Relaxed structures: C2/c PrNbO4(22-1) on R-3m Sr2NBr(0001)

1 cell of PrNbO4(22-1) on 4 of Sr2NBr(0001), with [1-10] along [1-100]; the film is strained by +2.1% and −0.9% in the plane and −0.2% along its normal. The learned potential PET-MAD placed the film on the substrate, for up to three pairs of terminations. DFT then relaxed up to 6 Å on each side of the interface, with the rest of the substrate held and the rest of the film rigid, and the same atoms of each slab alone.

The interface (12 Br, 12 N, 12 Nb, 48 O, 12 Pr and 24 Sr atoms), relaxed in r2SCAN+rVV10:
120
Lattice="-5.8846 -3.3975 0 3.9231 -6.7949 0 0 0 56" pbc="T T F"
Br 1.913 -5.689 7.53
Br -0.048 -2.291 7.53
Sr 1.903 -3.432 9.622
Sr -0.058 -0.035 9.622
Sr 0.046 -6.772 9.708
Sr -1.915 -3.374 9.708
N -1.947 -7.92 10.991
N 1.944 -7.936 11.04
N -3.909 -4.522 10.991
N -0.018 -4.538 11.04
Sr -1.977 -5.674 12.319
Sr 1.977 -5.654 12.339
Sr -3.938 -2.276 12.319
Sr 0.015 -2.256 12.339
Br 0 -6.795 14.639
Br -1.962 -3.397 14.639
Br 1.961 -3.397 14.639
Br 0 0 14.639
Sr -1.962 -7.927 16.949
Sr -3.923 -4.53 16.949
Sr 0 -4.53 16.949
Sr -1.962 -1.133 16.949
N -1.961 -5.662 18.281
N 1.962 -5.662 18.281
N -3.923 -2.265 18.281
N 0 -2.265 18.281
Sr 0 -6.795 19.613
Sr -1.962 -3.397 19.613
Sr 1.961 -3.397 19.613
Sr 0 0 19.613
Br -1.962 -7.927 21.922
Br -3.923 -4.53 21.922
Br 0 -4.53 21.922
Br -1.962 -1.133 21.922
Sr 0.009 -9.038 24.243
Sr -1.955 -5.706 24.231
Sr 1.99 -5.66 24.229
Sr 0.005 -2.252 24.208
N -3.899 -6.804 25.532
N 3.921 -6.793 25.542
N -1.942 -3.378 25.533
N 0.032 -6.82 25.603
Sr -3.888 -4.519 26.828
Sr -0.024 -4.524 26.804
Sr 2.01 -7.877 26.912
Sr -1.967 -8 27.005
Br 0.098 -2.291 28.788
Br -1.976 -5.667 29.032
O -2.206 -9.036 29.35
O 1.557 -7.249 30.583
O -3.442 -3.315 30.662
Nb -2.418 -9.134 31.139
Nb -2.166 -2.207 31.335
Pr -4.281 -5.56 31.437
O -0.6 -3.281 31.416
Pr -0.202 -5.705 31.482
O 1.932 -4.659 31.611
O -1.194 -7.916 31.912
O -0.067 -0.625 32.026
O -2.331 -5.088 32.744
O -2.523 -1.923 33.135
O 0.282 -5.828 33.741
O 1.288 -2.859 33.742
O 3.117 -5.737 34.159
Pr -0.549 -8.171 34.39
Nb 1.6 -4.658 34.356
Pr -0.577 -1.368 34.459
Nb -2.634 -4.881 34.564
O -4.178 -3.797 34.864
O -1.296 -3.724 35.121
O -2.311 -6.666 35.168
O 1.359 -7.558 35.817
O 1.264 -4.535 36.148
O -0.909 -8.78 36.824
O 0.077 -1.534 36.816
O -2.961 -4.912 37.091
Nb -4.479 -3.792 37.39
Pr -2.738 -7.338 37.548
Pr -0.701 -3.897 37.48
Nb 1.042 -7.443 37.638
O -0.476 -6.321 37.942
O 2.367 -6.301 38.215
O -2.526 -2.452 38.209
O 1.183 -3.299 38.879
O -4.798 -3.674 39.21
O -2.061 -7.467 39.878
O -1.085 -4.521 39.886
O 0.786 -7.448 40.154
Pr 3.046 -6.433 40.542
Nb -0.733 -6.328 40.453
Pr -2.914 -3.079 40.61
Nb 0.866 -3.184 40.701
O -0.652 -2.062 41.004
O -3.694 -5.44 41.277
O 1.22 -4.988 41.271
O -0.955 -9.233 41.942
O -1.051 -6.21 42.273
O 2.671 -7.117 42.975
O -2.32 -3.214 42.98
O 0.562 -3.172 43.196
Pr -3.015 -5.619 43.608
Nb -0.971 -2.103 43.577
Pr 0.851 -5.597 43.705
Nb -1.23 -9.134 43.774
O -2.75 -8.056 44.003
O 0.078 -7.943 44.401
O -4.838 -4.142 44.39
O -1.135 -4.876 44.969
O -1.253 -1.922 45.416
O -3.555 -6.295 46.003
O 1.535 -5.91 46.029
O -1.468 -9.131 46.306
Nb -3.058 -8.07 46.711
Pr 0.584 -8.046 46.67
Pr 0.756 -1.422 46.712
Nb -1.397 -4.723 46.807
O -3.016 -3.776 47.185
O -1.159 -6.52 47.346
O -0.161 -3.57 47.479
O 2.607 -4.902 48.415

The strained slab of C2/c PrNbO4(22-1) alone (12 Nb, 48 O and 12 Pr atoms), relaxed in r2SCAN+rVV10:
72
Lattice="-5.8846 -3.3975 0 3.9231 -6.7949 0 0 0 32" pbc="T T F"
O -2.266 -8.95 6.654
O -3.467 -3.421 7.636
O 1.477 -7.274 7.726
O -0.592 -3.244 7.89
Nb -2.207 -2.27 8.273
Nb -2.471 -9.122 8.356
Pr -0.227 -5.714 8.438
Pr -4.358 -5.555 8.409
O 1.845 -4.626 8.786
O -1.182 -7.878 9.027
O -0.081 -0.714 9.095
O -2.321 -5.077 9.659
O -2.46 -2.119 10.113
O 0.27 -5.842 10.693
O 1.253 -2.84 10.7
O 3.116 -5.737 11.09
Nb 1.594 -4.652 11.287
Pr -0.511 -8.181 11.36
Pr -0.572 -1.368 11.447
Nb -2.61 -4.875 11.498
O -4.153 -3.807 11.844
O -2.317 -6.664 12.092
O -1.256 -3.759 12.082
O 1.383 -7.568 12.771
O 1.287 -4.545 13.102
O -0.885 -8.789 13.778
O 0.101 -1.543 13.77
O -2.937 -4.922 14.046
Nb -4.456 -3.801 14.345
Pr -0.677 -3.907 14.434
Pr -2.714 -7.347 14.502
Nb 1.066 -7.452 14.593
O -0.452 -6.33 14.896
O 2.391 -6.311 15.169
O -2.503 -2.461 15.163
O 1.206 -3.309 15.834
O -4.774 -3.683 16.165
O -2.037 -7.476 16.833
O -1.062 -4.53 16.84
O 0.809 -7.458 17.108
Nb -0.709 -6.337 17.407
Pr 3.069 -6.443 17.497
Pr -2.891 -3.088 17.564
Nb 0.889 -3.193 17.655
O -0.629 -2.071 17.959
O -3.671 -5.449 18.232
O 1.244 -4.997 18.226
O -0.932 -9.242 18.896
O -1.028 -6.219 19.227
O 2.695 -7.126 19.93
O -2.297 -3.223 19.935
O 0.586 -3.182 20.15
Nb -0.947 -2.112 20.532
Pr -2.992 -5.628 20.563
Nb -1.206 -9.144 20.728
Pr 0.875 -5.607 20.66
O -2.727 -8.066 20.958
O -4.814 -4.151 21.345
O 0.101 -7.953 21.355
O -1.112 -4.886 21.924
O -1.23 -1.931 22.37
O -3.531 -6.304 22.957
O 1.558 -5.92 22.983
O -1.445 -9.141 23.26
Pr 0.608 -8.055 23.625
Nb -3.035 -8.079 23.666
Pr 0.78 -1.431 23.666
Nb -1.374 -4.733 23.762
O -2.993 -3.785 24.139
O -1.135 -6.529 24.301
O -0.138 -3.58 24.434
O 2.631 -4.912 25.37
